Relaxed point defects in TmCuW2O8 (P2/c)

Each is one defect in a periodic cell, named by the atoms that it adds and removes. Nearby atoms may have rearranged, and its site needn't be the most stable one. Unless it was free, the lattice is the bulk crystal's, which may come from another functional.

One interstitial O atom (Cu2O17Tm2W4, net moment 2 μB), relaxed in r2SCAN with the lattice free:
25
Lattice="5.1688 0.0881 0.1735 0.1125 5.7651 -0.0799 0.9939 -0.1378 9.7607" pbc="T T T"
W 1.577 1.927 0.034
W 4.021 3.876 0.143
O 0.94 0.647 1.112
O 5.347 3.113 1.441
O 3.71 5.122 1.4
O 2.639 2.707 1.612
Tm 4.215 1.239 2.373
Cu 1.482 3.877 2.521
O 5.252 5.041 3.667
O 2.57 1.013 3.964
O 2.782 3.729 4.001
O 5.242 2.293 4.204
W 4.379 4.019 4.856
W 1.69 1.9 5.222
O 0.738 3.531 5.89
O 3.86 5.215 6.117
O 3.127 2.591 6.202
O 0.998 0.682 6.326
Tm 2.151 4.407 7.414
Cu 4.503 0.748 7.659
O 2.772 0.575 8.369
O 1.292 2.628 8.62
O 5.55 4.986 8.705
O 3.311 3.72 9.15
O 4.515 1.642 9.544

One O vacancy (Cu8O63Tm8W16, charge +2), loosely relaxed in r2SCAN:
95
Lattice="0.5577 5.8457 9.8354 -0.5577 5.8457 -9.8354 -9.9564 5.8457 0.0703" pbc="T T T"
Tm -1.634 6.925 -7.367
Cu -9.145 10.483 -7.338
O -0.833 5.11 -6.246
O -5.77 10.917 -6.235
O -3.465 6.456 -6.131
O -5.766 8.03 -5.973
O -8.061 9.369 -5.935
O -8.283 12.357 -5.911
O -0.544 8.09 -5.82
O -2.874 8.894 -5.581
W -1.534 3.981 -5.036
W -4.251 7.649 -5.042
W -6.54 9.853 -4.999
W -8.9 13.501 -4.687
O -4.886 9.349 -4.025
O -9.9 9.453 -3.87
O -2.216 5.122 -3.822
O -7.129 10.99 -3.76
O -7.455 8.293 -3.744
O -4.633 6.663 -3.599
O -9.697 12.443 -3.462
Tm -3.869 4.744 -2.427
Cu -6.326 7.094 -2.405
Tm -8.808 10.599 -2.378
Tm -3.957 10.655 -2.44
Cu -6.327 12.927 -2.369
Cu -1.205 6.776 -2.141
O -7.991 6.62 -1.284
O -3 6.619 -1.342
O -8.013 12.473 -1.277
O -3.065 12.459 -1.312
O -0.299 2.378 -1.056
O -0.548 5.059 -1.068
O -5.566 5.156 -1.097
O -5.253 8.272 -1.115
O -0.275 8.296 -1.136
O -5.643 10.938 -1.096
O -0.597 10.977 -1.121
O -2.851 9.44 -0.985
O -2.816 3.589 -0.918
O -7.845 9.377 -0.892
O -7.813 15.301 -0.916
W -8.732 7.708 -0.055
W -3.73 7.763 -0.145
W -8.724 13.623 -0.09
W -3.764 13.602 -0.101
W -6.209 4.014 0.148
W -1.253 9.852 0.116
W -1.242 3.948 0.185
W -6.222 9.771 0.152
O -2.141 8.155 0.927
O -2.179 2.286 1.012
O -7.107 8.1 0.994
O -7.119 14.018 0.973
O -4.689 3.505 1.102
O -4.383 6.656 1.133
O -4.691 9.325 1.108
O -4.48 12.492 1.113
O -9.354 6.572 1.205
O -9.711 9.229 1.246
O -9.361 12.514 1.178
O -9.706 15.178 1.165
O -1.969 10.978 1.327
O -6.921 5.114 1.381
O -1.94 5.112 1.378
O -7.014 10.851 1.364
Cu -3.726 4.926 2.217
Tm -6.278 12.636 2.377
Tm -6.1 6.941 2.508
Tm -1.101 7.022 2.454
Cu -8.566 10.297 2.531
Cu -3.606 10.545 2.483
O -0.259 5.118 3.567
O -5.279 10.919 3.589
O -2.452 9.252 3.796
O -2.735 6.563 3.858
O -7.439 9.197 3.864
O -7.8 12.48 3.918
O -5.008 8.104 3.988
O -0.054 8.149 3.985
W -0.767 3.954 4.812
W -5.929 9.781 4.826
W -3.411 7.724 5.057
W -8.437 13.612 5.148
O -4.321 9.436 5.866
O -9.229 9.428 5.956
O -1.609 4.856 6.093
O -6.841 8.193 6.087
O -1.928 8.267 6.06
O -6.592 10.909 6.055
O -4.14 6.612 6.276
O -9.176 12.483 6.343
Cu -0.858 7.114 7.432
Tm -8.264 10.693 7.475
O -4.68 8.318 8.722

One O vacancy (Cu8O63Tm8W16), loosely relaxed in r2SCAN:
95
Lattice="0.5577 5.8457 9.8354 -0.5577 5.8457 -9.8354 -9.9564 5.8457 0.0703" pbc="T T T"
O -5.242 9.266 -8.667
Tm -1.591 6.893 -7.374
Cu -9.078 10.455 -7.313
O -0.777 5.055 -6.257
O -5.786 10.927 -6.205
O -8.013 9.258 -5.982
O -8.285 12.472 -5.996
O -3.246 6.541 -5.942
O -5.61 8.118 -5.876
O -0.604 8.104 -5.871
O -3.07 9.203 -5.941
W -1.507 3.925 -5.061
W -6.519 9.796 -5.001
W -4.05 7.663 -4.82
W -8.959 13.556 -4.727
O -9.864 9.373 -3.896
O -4.927 9.375 -3.939
O -2.141 5.037 -3.809
O -7.449 8.19 -3.775
O -7.187 10.889 -3.75
O -4.707 6.568 -3.554
O -9.642 12.399 -3.58
Cu -2.212 7.844 -3.042
Tm -3.795 4.756 -2.423
Cu -6.331 7.05 -2.401
Tm -8.917 10.64 -2.383
Tm -3.961 10.586 -2.421
Cu -6.36 12.913 -2.388
O -3.005 6.678 -1.395
O -7.981 6.588 -1.296
O -3.056 12.419 -1.306
O -8.028 12.468 -1.298
O -0.205 8.406 -1.162
O -0.268 2.376 -1.089
O -5.211 8.309 -1.108
O -5.614 10.968 -1.053
O -0.585 11.031 -1.082
O -0.586 5.045 -1.031
O -5.484 5.091 -1.049
O -2.8 9.449 -0.963
O -2.829 3.541 -0.9
O -7.827 9.42 -0.894
O -7.756 15.29 -0.905
W -8.691 7.716 -0.09
W -3.696 7.767 -0.14
W -3.742 13.547 -0.085
W -8.722 13.622 -0.106
W -1.197 9.854 0.142
W -1.233 3.923 0.194
W -6.169 3.967 0.176
W -6.222 9.813 0.189
O -2.092 8.137 0.934
O -2.13 2.221 0.992
O -7.075 8.106 0.984
O -7.121 13.972 0.986
O -4.35 6.648 1.099
O -4.681 9.323 1.127
O -9.422 12.524 1.131
O -9.317 6.593 1.174
O -9.674 9.251 1.22
O -4.413 12.435 1.163
O -9.642 15.21 1.171
O -1.973 5.042 1.405
O -6.878 5.092 1.393
O -6.958 10.918 1.41
O -1.952 10.935 1.377
Cu -3.606 4.592 2.511
Tm -6.034 6.922 2.496
Tm -1.129 6.894 2.472
Cu -3.598 10.487 2.484
Tm -6.136 12.76 2.491
Cu -8.589 10.421 2.552
O -0.28 5.033 3.579
O -5.221 10.956 3.643
O -2.471 9.266 3.822
O -2.802 6.592 3.859
O -7.443 9.312 3.872
O -7.794 12.413 3.869
O -5.04 8.128 4.017
O -0.069 8.076 3.968
W -0.993 3.913 4.816
W -5.941 9.817 4.847
W -3.445 7.726 5.103
W -8.423 13.533 5.134
O -9.338 9.383 5.949
O -4.325 9.426 5.919
O -1.672 4.991 6.075
O -6.901 8.247 6.089
O -1.927 8.217 6.067
O -6.614 10.918 6.101
O -4.176 6.594 6.3
O -9.151 12.409 6.335
Cu -0.833 7.042 7.435
Tm -8.32 10.566 7.462
O -4.685 8.241 8.778

One O vacancy (Cu8O63Tm8W16, charge +1, atomic moments summing to 0.8 μB), loosely relaxed in r2SCAN:
95
Lattice="0.5577 5.8457 9.8354 -0.5577 5.8457 -9.8354 -9.9564 5.8457 0.0703" pbc="T T T"
Tm -1.669 6.935 -7.37
Cu -9.148 10.483 -7.33
O -0.825 5.101 -6.252
O -5.776 10.963 -6.243
O -3.344 6.442 -6.059
O -5.709 8.127 -5.921
O -2.921 9.013 -5.866
O -8.04 9.358 -5.942
O -8.31 12.386 -5.91
O -0.581 8.07 -5.832
W -1.532 3.978 -5.042
W -6.502 9.855 -5.02
W -4.18 7.6 -4.945
W -8.935 13.522 -4.672
O -4.886 9.37 -4.011
O -9.898 9.446 -3.883
O -2.208 5.097 -3.802
O -7.479 8.298 -3.728
O -7.107 10.972 -3.746
O -4.709 6.596 -3.552
O -9.702 12.431 -3.46
Tm -3.959 10.617 -2.451
Tm -3.895 4.751 -2.433
Cu -6.359 7.103 -2.4
Tm -8.795 10.583 -2.397
Cu -6.331 12.917 -2.39
Cu -1.245 6.781 -2.174
O -8.012 6.608 -1.29
O -3.021 6.611 -1.328
O -8.012 12.461 -1.283
O -3.057 12.455 -1.334
O -0.285 2.396 -1.078
O -5.58 5.142 -1.083
O -0.55 5.061 -1.092
O -5.256 8.283 -1.106
O -0.274 8.279 -1.14
O -5.621 10.95 -1.079
O -0.601 10.962 -1.132
O -2.854 9.433 -0.976
O -2.827 3.591 -0.931
O -7.835 9.4 -0.881
O -7.826 15.293 -0.916
W -8.726 7.716 -0.064
W -3.746 7.763 -0.135
W -8.722 13.605 -0.091
W -3.755 13.598 -0.127
W -1.249 9.838 0.113
W -6.225 4.004 0.156
W -1.238 3.955 0.168
W -6.22 9.803 0.175
O -2.144 8.149 0.929
O -2.16 2.285 0.969
O -7.109 8.118 0.994
O -7.121 13.999 0.977
O -4.704 3.491 1.105
O -4.405 6.66 1.141
O -4.692 9.33 1.123
O -4.436 12.492 1.114
O -9.362 6.595 1.195
O -9.702 9.259 1.228
O -9.378 12.494 1.162
O -9.703 15.162 1.163
O -1.954 10.968 1.321
O -6.935 5.111 1.384
O -1.949 5.117 1.355
O -6.97 10.912 1.385
Cu -3.719 4.899 2.237
Tm -6.174 12.72 2.438
Tm -6.124 6.954 2.518
Tm -1.101 7.016 2.452
Cu -8.548 10.354 2.519
Cu -3.578 10.527 2.489
O -0.246 5.135 3.539
O -5.257 10.932 3.596
O -2.74 6.565 3.848
O -7.429 9.203 3.845
O -2.453 9.247 3.795
O -7.772 12.487 3.903
O -5.016 8.103 3.988
O -0.051 8.147 3.975
W -0.851 3.936 4.706
W -5.93 9.788 4.811
W -3.415 7.719 5.057
W -8.426 13.608 5.139
O -9.286 9.408 5.912
O -4.329 9.422 5.868
O -1.651 4.803 6.043
O -1.926 8.251 6.05
O -6.615 10.902 6.042
O -6.871 8.213 6.097
O -4.135 6.601 6.272
O -9.174 12.472 6.329
Cu -0.845 7.108 7.424
Tm -8.297 10.651 7.435
O -4.688 8.303 8.718

One O vacancy (Cu8O63Tm8W16, charge -2), loosely relaxed in r2SCAN:
95
Lattice="0.5577 5.8457 9.8354 -0.5577 5.8457 -9.8354 -9.9564 5.8457 0.0703" pbc="T T T"
O -5.266 9.288 -8.699
Tm -1.606 6.974 -7.403
Cu -9.095 10.511 -7.295
O -0.804 5.082 -6.267
O -3.132 9.271 -6.152
O -5.816 10.934 -6.246
O -3.217 6.619 -5.972
O -8.017 9.241 -6.008
O -8.32 12.423 -5.986
O -0.59 8.059 -5.863
O -5.629 8.102 -5.843
W -1.507 3.931 -5.079
W -6.474 9.737 -5.064
W -1.695 9.548 -4.873
W -3.802 7.851 -4.801
W -8.939 13.573 -4.715
O -4.859 9.428 -3.961
O -9.843 9.393 -3.92
O -2.117 5.016 -3.786
O -7.46 8.176 -3.776
O -7.135 10.824 -3.772
O -4.672 6.711 -3.524
O -9.68 12.44 -3.542
Cu -1.878 7.59 -3.094
Tm -3.862 4.952 -2.487
Cu -6.299 7.093 -2.438
Tm -3.991 10.558 -2.353
Tm -8.857 10.658 -2.436
Cu -6.353 12.91 -2.389
O -7.957 6.628 -1.327
O -2.998 6.678 -1.285
O -3.079 12.419 -1.314
O -8.032 12.479 -1.304
O -0.287 2.347 -1.142
O -0.56 5.025 -1.113
O -5.521 5.087 -1.055
O -5.181 8.363 -1.063
O -0.251 8.361 -1.129
O -0.582 10.998 -1.056
O -5.295 14.077 -1.063
O -2.877 3.564 -0.973
O -5.647 10.996 -1
O -7.843 9.438 -0.889
O -2.82 9.471 -0.872
O -7.798 15.299 -0.916
W -8.714 7.731 -0.116
W -3.682 7.785 -0.059
W -8.736 13.62 -0.101
W -3.777 13.57 -0.119
W -1.265 3.923 0.099
W -6.21 3.976 0.173
W -6.246 9.822 0.238
W -1.199 9.84 0.188
O -2.16 2.239 0.929
O -7.101 8.113 0.981
O -2.084 8.125 1.014
O -7.128 13.976 0.99
O -9.325 6.593 1.146
O -9.42 12.509 1.123
O -4.433 12.465 1.149
O -4.4 6.667 1.154
O -9.73 9.232 1.17
O -4.715 9.345 1.197
O -9.619 15.208 1.178
O -2.001 5.067 1.273
O -6.904 5.114 1.385
O -1.939 10.956 1.4
O -7.006 10.905 1.463
Cu -3.621 4.611 2.465
Tm -6.09 6.958 2.532
Cu -3.576 10.531 2.515
Tm -6.116 12.786 2.533
Tm -1.051 6.671 2.564
Cu -8.646 10.422 2.664
O -0.363 4.924 3.612
O -5.213 10.958 3.643
O -7.37 9.236 3.819
O -2.804 6.594 3.866
O -2.496 9.301 3.857
O -7.812 12.411 3.857
O -5.005 8.114 4.021
O -0.08 8.089 3.951
W -5.904 9.793 4.834
W -3.42 7.714 5.123
W -8.427 13.546 5.123
O -9.222 9.386 5.909
O -4.299 9.426 5.926
O -1.881 8.18 6.041
O -6.835 8.19 6.065
O -6.628 10.869 6.076
O -1.671 4.894 6.199
O -4.153 6.582 6.319
O -9.162 12.42 6.326
Cu -0.855 7.002 7.411
Tm -8.344 10.6 7.431

One O vacancy (Cu8O63Tm8W16, charge -1, atomic moments summing to 0.9 μB), loosely relaxed in r2SCAN:
95
Lattice="0.5577 5.8457 9.8354 -0.5577 5.8457 -9.8354 -9.9564 5.8457 0.0703" pbc="T T T"
O -5.252 9.276 -8.682
Tm -1.601 6.931 -7.378
Cu -9.086 10.497 -7.306
O -0.79 5.073 -6.26
O -5.786 10.934 -6.228
O -3.255 6.563 -5.99
O -8.016 9.25 -6.001
O -3.1 9.21 -6.036
O -8.301 12.441 -6
O -5.63 8.112 -5.872
O -0.582 8.098 -5.886
W -1.51 3.94 -5.065
W -6.505 9.784 -5.034
W -3.987 7.72 -4.817
W -8.947 13.573 -4.739
O -4.916 9.398 -3.952
O -9.855 9.395 -3.904
O -2.133 5.055 -3.798
O -7.451 8.186 -3.777
O -7.178 10.873 -3.769
O -9.697 12.452 -3.563
O -4.684 6.642 -3.524
Cu -1.986 7.636 -3.165
Tm -3.811 4.815 -2.431
Cu -6.323 7.074 -2.42
Tm -3.98 10.555 -2.386
Tm -8.899 10.678 -2.409
Cu -6.355 12.927 -2.394
O -2.989 6.682 -1.367
O -7.973 6.608 -1.314
O -3.073 12.41 -1.302
O -8.028 12.483 -1.304
O -0.287 2.358 -1.105
O -0.58 5.033 -1.061
O -5.5 5.09 -1.056
O -5.187 8.341 -1.098
O -0.223 8.386 -1.144
O -0.581 11.013 -1.061
O -5.264 14.085 -1.062
O -5.632 10.984 -1.027
O -2.85 3.547 -0.927
O -7.844 9.433 -0.895
O -2.813 9.462 -0.904
O -7.777 15.302 -0.906
W -8.704 7.722 -0.103
W -3.682 7.77 -0.118
W -8.727 13.627 -0.102
W -3.762 13.551 -0.096
W -1.242 3.914 0.16
W -6.186 3.975 0.177
W -6.238 9.817 0.211
W -1.198 9.843 0.167
O -2.147 2.225 0.965
O -7.086 8.107 0.975
O -2.086 8.116 0.974
O -7.12 13.98 0.987
O -4.375 6.652 1.106
O -9.412 12.514 1.127
O -9.319 6.591 1.161
O -9.696 9.24 1.203
O -4.706 9.326 1.161
O -4.433 12.445 1.158
O -9.632 15.2 1.182
O -1.982 5.041 1.36
O -6.883 5.109 1.39
O -6.983 10.911 1.434
O -1.943 10.94 1.389
Cu -3.589 4.566 2.504
Tm -1.084 6.795 2.512
Tm -6.052 6.947 2.509
Cu -3.589 10.5 2.496
Tm -6.14 12.769 2.51
Cu -8.614 10.433 2.623
O -0.321 4.983 3.611
O -5.222 10.958 3.645
O -7.394 9.268 3.836
O -2.484 9.289 3.845
O -2.786 6.594 3.876
O -7.817 12.414 3.864
O -5.012 8.12 4.023
O -0.079 8.092 3.966
W -5.919 9.804 4.845
W -1.071 3.83 4.895
W -3.428 7.719 5.12
W -8.427 13.547 5.132
O -9.269 9.397 5.914
O -4.31 9.429 5.929
O -6.867 8.219 6.072
O -1.907 8.216 6.07
O -6.622 10.896 6.089
O -1.655 4.948 6.177
O -4.16 6.584 6.312
O -9.155 12.424 6.337
Cu -0.852 7.02 7.426
Tm -8.337 10.583 7.445

One O vacancy (Cu8O63Tm8W16, charge -4), loosely relaxed in r2SCAN:
95
Lattice="0.5577 5.8457 9.8354 -0.5577 5.8457 -9.8354 -9.9564 5.8457 0.0703" pbc="T T T"
O -5.273 9.268 -8.71
Tm -1.686 6.972 -7.338
Cu -9.102 10.594 -7.318
O -0.816 5.097 -6.268
O -5.842 11.008 -6.25
O -3.32 6.693 -6.051
O -3.2 9.443 -6.099
O -8.329 12.458 -6.052
O -8.104 9.344 -5.974
O -5.698 8.214 -5.885
O -0.596 8.053 -5.848
W -1.528 3.952 -5.077
W -6.517 9.807 -5.081
W -3.785 8.025 -4.781
W -1.741 9.483 -4.808
W -8.955 13.565 -4.729
O -9.887 9.401 -3.909
O -4.982 9.467 -3.926
O -2.134 5.044 -3.801
O -7.502 8.276 -3.752
O -7.145 10.931 -3.774
O -9.608 12.38 -3.571
O -4.632 6.741 -3.518
Cu -2.072 7.772 -2.878
Tm -3.88 5.026 -2.523
Cu -6.301 7.117 -2.484
Tm -3.801 10.495 -2.475
Tm -8.829 10.612 -2.458
Cu -6.348 12.796 -2.457
O -7.959 6.613 -1.326
O -2.964 6.686 -1.255
O -8.008 12.443 -1.295
O -3.056 12.404 -1.331
O -0.298 2.306 -1.178
O -0.546 4.996 -1.157
O -5.522 5.041 -1.068
O -0.277 8.291 -1.089
O -5.313 14.026 -1.08
O -2.893 3.561 -0.999
O -5.217 8.222 -0.98
O -5.536 10.867 -1.03
O -0.586 10.923 -1.026
O -7.825 9.409 -0.896
O -7.825 15.278 -0.915
O -2.85 9.438 -0.799
W -3.77 13.557 -0.165
W -8.743 7.697 -0.11
W -8.728 13.586 -0.104
W -3.69 7.74 0.014
W -1.261 3.896 0.056
W -6.219 3.95 0.17
W -6.227 9.77 0.208
W -1.208 9.792 0.242
O -2.165 2.236 0.915
O -7.147 8.087 0.987
O -7.119 13.956 0.997
O -9.374 6.566 1.14
O -2.082 8.096 1.072
O -9.725 9.21 1.126
O -4.411 12.432 1.101
O -9.392 12.478 1.128
O -1.958 5.059 1.231
O -4.351 6.548 1.213
O -9.611 15.183 1.206
O -4.749 9.232 1.26
O -6.895 5.12 1.357
O -6.97 10.881 1.423
O -1.939 10.939 1.423
Cu -3.622 4.706 2.391
Tm -6.068 7.009 2.526
Tm -6.027 12.776 2.525
Tm -0.987 6.58 2.611
Cu -3.562 10.618 2.592
Cu -8.62 10.408 2.666
O -0.3 4.93 3.617
O -5.241 10.953 3.658
O -2.788 6.632 3.845
O -7.364 9.242 3.82
O -7.761 12.492 3.821
O -2.517 9.33 3.862
O -4.998 8.124 4.034
O -0.097 8.104 3.952
W -5.915 9.783 4.866
W -3.409 7.724 5.119
W -8.424 13.594 5.089
O -4.295 9.426 5.944
O -6.817 8.181 6.038
O -1.875 8.205 6.036
O -9.217 9.317 5.968
O -6.627 10.87 6.109
O -1.515 5.08 6.223
O -4.113 6.561 6.299
O -9.078 12.431 6.297
Cu -0.846 6.89 7.296
Tm -8.378 10.6 7.42

One O vacancy (Cu8O63Tm8W16, charge -3, atomic moments summing to 0.9 μB), loosely relaxed in r2SCAN:
95
Lattice="0.5577 5.8457 9.8354 -0.5577 5.8457 -9.8354 -9.9564 5.8457 0.0703" pbc="T T T"
O -5.275 9.26 -8.698
Tm -1.634 6.969 -7.378
Cu -9.091 10.56 -7.307
O -0.805 5.088 -6.273
O -5.834 10.98 -6.246
O -3.191 9.396 -6.113
O -3.249 6.676 -6.006
O -8.068 9.309 -5.981
O -8.325 12.477 -6.035
O -5.67 8.173 -5.856
O -0.612 8.06 -5.843
W -1.519 3.947 -5.08
W -6.503 9.79 -5.066
W -3.8 7.962 -4.802
W -1.721 9.531 -4.84
W -8.955 13.58 -4.717
O -9.874 9.398 -3.914
O -4.936 9.467 -3.932
O -2.128 5.036 -3.803
O -7.493 8.253 -3.751
O -7.135 10.908 -3.77
O -9.604 12.392 -3.567
O -4.649 6.727 -3.531
Cu -2.062 7.809 -2.897
Tm -3.871 5.004 -2.515
Cu -6.299 7.107 -2.474
Tm -3.881 10.538 -2.415
Tm -8.833 10.617 -2.448
Cu -6.357 12.857 -2.441
O -7.95 6.617 -1.333
O -2.969 6.689 -1.275
O -3.058 12.411 -1.326
O -8.012 12.451 -1.298
O -0.293 2.31 -1.167
O -5.519 5.044 -1.062
O -0.544 4.996 -1.14
O -0.278 8.294 -1.101
O -0.584 10.929 -1.055
O -5.31 14.034 -1.065
O -2.89 3.558 -0.986
O -5.211 8.252 -1
O -5.571 10.9 -1.009
O -7.832 9.413 -0.885
O -7.818 15.277 -0.912
O -2.845 9.443 -0.827
W -8.733 7.699 -0.116
W -8.735 13.588 -0.102
W -3.774 13.556 -0.143
W -3.691 7.745 -0.008
W -1.263 3.897 0.069
W -6.217 3.95 0.173
W -6.237 9.777 0.228
W -1.201 9.801 0.218
O -2.166 2.233 0.924
O -7.137 8.087 0.991
O -7.127 13.957 0.997
O -9.35 6.552 1.131
O -2.084 8.104 1.05
O -9.735 9.193 1.149
O -4.411 12.432 1.124
O -9.398 12.478 1.13
O -1.967 5.06 1.241
O -4.355 6.566 1.193
O -4.744 9.245 1.248
O -9.614 15.184 1.192
O -6.894 5.112 1.37
O -6.977 10.886 1.441
O -1.934 10.941 1.408
Cu -3.627 4.688 2.407
Tm -6.065 6.987 2.525
Cu -3.561 10.569 2.55
Tm -6.055 12.786 2.528
Tm -1.015 6.618 2.591
Cu -8.635 10.408 2.646
O -0.326 4.926 3.602
O -5.216 10.96 3.644
O -2.803 6.623 3.85
O -7.376 9.27 3.825
O -7.769 12.466 3.844
O -2.509 9.318 3.857
O -5.01 8.125 4.032
O -0.087 8.096 3.952
W -5.911 9.8 4.845
W -3.416 7.728 5.12
W -8.426 13.576 5.105
O -9.22 9.357 5.946
O -4.297 9.432 5.934
O -6.832 8.206 6.048
O -1.877 8.197 6.035
O -6.612 10.889 6.092
O -1.59 5.029 6.189
O -4.133 6.581 6.312
O -9.115 12.424 6.307
Cu -0.853 6.914 7.323
Tm -8.341 10.601 7.42

One O vacancy (Cu8O63Tm8W16, charge +2), loosely relaxed in HSE06:
95
Lattice="0.5577 5.8457 9.8354 -0.5577 5.8457 -9.8354 -9.9564 5.8457 0.0703" pbc="T T T"
Tm -1.629 6.92 -7.376
Cu -9.138 10.453 -7.346
O -0.863 5.125 -6.225
O -5.798 10.922 -6.204
O -3.473 6.501 -6.143
O -5.776 8.029 -5.965
O -8.052 9.357 -5.916
O -8.278 12.374 -5.916
O -0.547 8.102 -5.811
O -2.863 8.885 -5.533
W -1.534 3.981 -5.034
W -4.258 7.658 -5.047
W -6.549 9.853 -4.986
W -8.894 13.502 -4.698
O -4.893 9.345 -4.035
O -9.905 9.443 -3.876
O -2.216 5.103 -3.823
O -7.469 8.304 -3.757
O -7.133 10.972 -3.75
O -4.57 6.668 -3.619
O -9.671 12.436 -3.49
Tm -3.865 4.735 -2.428
Cu -6.327 7.113 -2.411
Tm -8.821 10.599 -2.375
Tm -3.968 10.653 -2.428
Cu -6.328 12.958 -2.364
Cu -1.221 6.802 -2.152
O -8.025 6.603 -1.256
O -3.044 6.609 -1.325
O -3.097 12.439 -1.284
O -8.053 12.456 -1.253
O -0.549 5.038 -1.06
O -5.564 5.125 -1.099
O -5.243 8.287 -1.105
O -0.263 8.309 -1.132
O -5.648 10.921 -1.09
O -0.59 10.952 -1.128
O -0.289 2.393 -1.043
O -2.847 9.431 -0.982
O -2.812 3.58 -0.907
O -7.84 9.369 -0.891
O -7.805 15.29 -0.906
W -8.733 7.712 -0.054
W -3.735 7.766 -0.146
W -8.727 13.624 -0.089
W -3.763 13.599 -0.093
W -6.203 4.007 0.148
W -1.251 9.849 0.106
W -1.243 3.948 0.185
W -6.226 9.768 0.15
O -2.15 8.162 0.914
O -2.182 2.294 1.011
O -7.116 8.108 0.99
O -7.124 14.022 0.964
O -4.698 3.486 1.097
O -4.389 6.68 1.122
O -4.707 9.31 1.092
O -4.485 12.513 1.118
O -9.72 15.162 1.146
O -9.352 6.592 1.199
O -9.726 9.217 1.235
O -9.364 12.536 1.18
O -6.99 10.867 1.34
O -1.933 10.989 1.297
O -6.878 5.131 1.353
O -1.902 5.122 1.364
Cu -3.719 4.902 2.229
Tm -6.281 12.638 2.372
Tm -6.092 6.944 2.506
Tm -1.105 7.036 2.45
Cu -8.572 10.282 2.536
Cu -3.602 10.512 2.475
O -0.303 5.141 3.602
O -5.311 10.934 3.609
O -2.437 9.24 3.805
O -2.73 6.586 3.86
O -7.424 9.183 3.87
O -7.802 12.502 3.911
O -4.999 8.111 3.99
O -0.05 8.157 3.989
W -0.75 3.961 4.823
W -5.926 9.782 4.823
W -3.41 7.727 5.054
W -8.439 13.612 5.144
O -4.324 9.43 5.859
O -1.94 8.285 6.046
O -9.219 9.425 5.952
O -1.608 4.809 6.11
O -6.85 8.206 6.065
O -6.595 10.886 6.051
O -4.103 6.595 6.251
O -9.135 12.464 6.32
Cu -0.858 7.135 7.431
Tm -8.252 10.686 7.481
O -4.661 8.329 8.739

One O vacancy (Cu8O63Tm8W16, charge +1, atomic moments summing to 0.9 μB), relaxed in HSE06:
95
Lattice="0.5577 5.8457 9.8354 -0.5577 5.8457 -9.8354 -9.9564 5.8457 0.0703" pbc="T T T"
Tm -1.666 6.938 -7.37
Cu -9.141 10.449 -7.335
O -0.851 5.114 -6.229
O -5.805 10.971 -6.21
O -3.332 6.477 -6.061
O -5.729 8.129 -5.909
O -8.034 9.344 -5.921
O -8.304 12.404 -5.914
O -0.572 8.086 -5.828
O -2.902 9 -5.822
W -1.532 3.978 -5.04
W -4.193 7.606 -4.952
W -6.511 9.855 -5.01
W -8.926 13.522 -4.68
O -4.894 9.366 -4.017
O -9.906 9.435 -3.887
O -2.208 5.08 -3.805
O -2.203 10.595 -3.771
O -7.495 8.309 -3.735
O -7.113 10.952 -3.737
O -4.661 6.586 -3.569
O -9.676 12.422 -3.489
Tm -3.893 4.746 -2.437
Cu -6.356 7.119 -2.406
Tm -8.805 10.579 -2.397
Tm -3.967 10.614 -2.448
Cu -6.334 12.944 -2.383
Cu -1.256 6.808 -2.185
O -8.042 6.59 -1.263
O -3.058 6.607 -1.315
O -8.054 12.444 -1.259
O -3.089 12.438 -1.31
O -0.274 2.406 -1.067
O -0.551 5.042 -1.089
O -5.572 5.112 -1.08
O -5.247 8.298 -1.093
O -0.262 8.297 -1.14
O -5.624 10.931 -1.074
O -0.594 10.94 -1.138
O -2.849 9.423 -0.978
O -2.821 3.586 -0.923
O -7.831 9.393 -0.876
O -7.816 15.285 -0.907
W -8.727 7.717 -0.063
W -3.75 7.764 -0.136
W -8.727 13.608 -0.092
W -3.752 13.599 -0.123
W -1.251 9.838 0.101
W -6.218 3.997 0.158
W -1.238 3.957 0.165
W -6.225 9.802 0.176
O -2.156 8.158 0.917
O -2.163 2.294 0.966
O -7.117 8.125 0.99
O -7.129 14.003 0.967
O -4.712 3.471 1.102
O -4.405 6.68 1.133
O -4.707 9.316 1.107
O -4.441 12.515 1.113
O -9.72 15.148 1.144
O -9.359 6.614 1.191
O -9.719 9.248 1.213
O -9.385 12.52 1.161
O -1.909 5.129 1.338
O -1.923 10.982 1.289
O -6.893 5.126 1.36
O -6.945 10.928 1.363
Cu -3.703 4.865 2.257
Tm -1.107 7.035 2.449
Tm -6.179 12.728 2.433
Tm -6.115 6.954 2.516
Cu -8.557 10.342 2.522
Cu -3.579 10.5 2.487
O -0.292 5.169 3.568
O -5.296 10.949 3.618
O -2.439 9.235 3.804
O -2.736 6.587 3.851
O -7.417 9.192 3.851
O -7.775 12.509 3.897
O -5.006 8.11 3.99
O -0.048 8.155 3.98
W -0.835 3.943 4.714
W -5.93 9.788 4.809
W -3.413 7.721 5.055
W -8.427 13.609 5.136
O -9.275 9.403 5.906
O -4.334 9.415 5.86
O -1.938 8.266 6.036
O -6.617 10.876 6.04
O -6.88 8.223 6.078
O -4.101 6.584 6.248
O -9.134 12.449 6.301
Cu -0.843 7.125 7.418
Tm -8.288 10.643 7.44
O -4.669 8.318 8.733
